Relaxed point defects in BaCdOS (P63mc)

Each is one defect in a periodic cell, named by the atoms that it adds and removes. Nearby atoms may have rearranged, and its site needn't be the most stable one. Unless it was free, the lattice is the bulk crystal's, which may come from another functional.

Cd in place of one O atom (Ba14Cd15O13S14, charge +3, atomic moments summing to 0.5 μB), relaxed in r2SCAN:
56
Lattice="2.1076 10.9513 0 -8.4303 7.3009 0 -2.1076 3.6504 12.4232" pbc="T T T"
Ba -2.11 6.091 0.004
O -2.13 3.642 0.735
O -4.261 7.298 0.72
O 0.023 7.306 0.723
O -4.176 14.627 0.746
O -2.098 10.91 0.76
O -6.335 11.025 0.782
Cd -6.233 18.209 2.055
Cd 0.058 7.232 2.847
Cd -4.199 7.362 2.843
Cd -2.194 3.639 2.858
Cd -6.243 10.98 2.902
Cd -2.135 11.002 2.885
Cd -4.24 14.548 2.866
S -8.427 9.587 3.546
S 0.126 9.791 3.548
S -6.435 6.151 3.616
S -2.11 6.087 3.706
S -4.196 9.728 3.826
S -6.318 13.389 3.846
S -2.124 13.389 3.831
Cd -6.362 18.254 4.734
Ba -4.232 4.936 6.096
Ba -2.048 8.484 6.123
Ba -8.497 12.127 6.09
Ba -4.225 12.165 6.167
Ba -6.114 8.663 6.451
Ba -0.255 12.289 6.474
Ba -6.299 15.552 6.472
O -6.337 18.256 6.844
O -2.19 3.756 7.008
O -4.107 7.307 7.016
O -2.218 10.862 7.025
O -6.366 11.079 7.018
O -8.478 14.48 7.016
O -4.085 14.553 7.029
Cd -2.114 3.752 9.128
Cd -4.126 7.237 9.137
Cd -2.203 10.894 9.146
Cd -6.377 11.074 9.135
Cd -8.493 14.551 9.138
Cd -4.098 14.581 9.149
Cd -6.332 18.235 9.072
S -6.31 8.519 9.849
S -0.011 12.18 9.882
S -6.308 15.809 9.876
S -2.1 8.517 10.075
S -8.472 12.176 10.133
S -4.241 12.168 10.066
S -2.075 15.822 10.141
Ba -8.227 9.608 12.169
Ba -2.099 6.301 12.336
Ba -2.259 13.291 12.276
Ba -8.389 17.077 12.335
Ba -6.362 13.41 12.401
Ba -4.212 16.988 12.366

Cd in place of one S atom (Ba14Cd15O14S13, charge -2), loosely relaxed in r2SCAN:
56
Lattice="2.1076 10.9513 0 -8.4303 7.3009 0 -2.1076 3.6504 12.4232" pbc="T T T"
Ba -6.312 6.081 0.047
Ba -2.15 6.102 0.034
Ba -6.334 13.385 0.032
Ba -2.099 13.37 0.042
Ba 0.022 9.703 0.07
Ba -4.214 9.776 0.053
Ba -0.007 2.429 0.211
O -2.18 3.704 0.777
O -0.023 7.256 0.786
O -4.241 7.356 0.792
O -2.068 10.941 0.787
O -6.275 11 0.82
O -4.214 14.588 0.751
O -6.307 18.167 0.809
Cd -0.073 7.195 2.932
Cd -4.292 7.436 2.937
Cd -1.999 10.932 2.934
Cd -4.196 14.575 2.895
Cd -2.139 3.701 2.996
Cd -6.298 11.033 3.032
Cd -6.278 18.162 3.034
S -6.18 5.958 3.849
S -2.246 6.216 3.842
S -0.038 9.564 3.839
Cd -8.436 9.709 3.758
S -2.231 13.316 3.836
S -4.086 9.806 3.854
S -6.304 13.556 3.854
Ba -6.295 8.498 6.148
Ba -0.034 12.147 6.123
Ba -8.439 12.196 6.118
Ba -4.18 4.822 6.178
Ba -2.113 8.515 6.207
Ba -4.267 12.166 6.191
Ba -6.309 15.86 6.195
O -2.062 3.612 7.031
O -4.219 7.258 7.023
O -6.377 10.933 7.024
O -2.132 10.969 7.018
O -8.414 14.604 7.017
O -4.211 14.605 7.022
O -6.332 18.302 7.025
Cd -2.112 10.948 9.144
Cd -6.354 10.956 9.146
Cd -8.43 14.591 9.144
Cd -4.195 14.607 9.146
Cd -6.329 18.273 9.145
Cd -2.085 3.644 9.152
Cd -4.209 7.277 9.151
S -6.315 8.516 10.049
S -4.223 12.17 10.044
S -6.316 15.824 10.037
S -2.107 8.506 10.065
S -8.44 12.183 10.105
S -0.009 12.164 10.07
S -2.084 15.808 10.085

Cd in place of one S atom (Ba14Cd15O14S13, charge -1, atomic moments summing to 0.5 μB), relaxed in r2SCAN:
56
Lattice="2.1076 10.9513 0 -8.4303 7.3009 0 -2.1076 3.6504 12.4232" pbc="T T T"
Ba -6.308 6.098 0.027
Ba -2.126 6.085 0.036
Ba 0.009 9.714 0.023
Ba -6.318 13.392 0.05
Ba -2.109 13.378 0.008
Ba 0.019 2.44 0.112
Ba -4.205 9.763 0.061
O -2.144 3.661 0.788
O -4.217 7.329 0.799
O -0.016 7.279 0.789
O -6.273 10.993 0.837
O -2.066 10.959 0.789
O -4.198 14.619 0.771
O -6.318 18.207 0.8
Cd -0.052 7.21 2.928
Cd -4.229 7.378 2.939
Cd -2.015 10.956 2.928
Cd -4.225 14.656 2.909
Cd -2.254 3.605 2.952
Cd -6.243 11.021 3.042
Cd -6.405 18.117 2.964
Cd -8.415 9.725 3.736
S -6.268 6.081 3.837
S -2.184 6.089 3.824
S -4.06 9.758 3.85
S -6.295 13.54 3.843
S -0.055 9.583 3.865
S -2.256 13.35 3.853
Ba -4.203 4.836 6.195
Ba -6.279 8.517 6.196
Ba -2.113 8.502 6.226
Ba -0.058 12.136 6.194
Ba -8.421 12.208 6.174
Ba -4.264 12.16 6.206
Ba -6.308 15.851 6.218
O -2.075 3.625 7.006
O -4.22 7.267 7.028
O -6.364 10.944 7.041
O -2.146 10.943 7.037
O -8.412 14.607 7.03
O -4.213 14.597 7.021
O -6.327 18.305 7.008
Cd -2.084 3.645 9.135
Cd -4.203 14.602 9.146
Cd -6.322 18.271 9.135
Cd -4.203 7.281 9.158
Cd -2.122 10.943 9.164
Cd -6.337 10.958 9.163
Cd -8.423 14.604 9.158
S -6.312 8.515 10.044
S -0.003 12.164 10.048
S -6.313 15.83 10.041
S -2.103 8.507 10.073
S -8.435 12.183 10.083
S -4.221 12.173 10.062
S -2.083 15.806 10.061
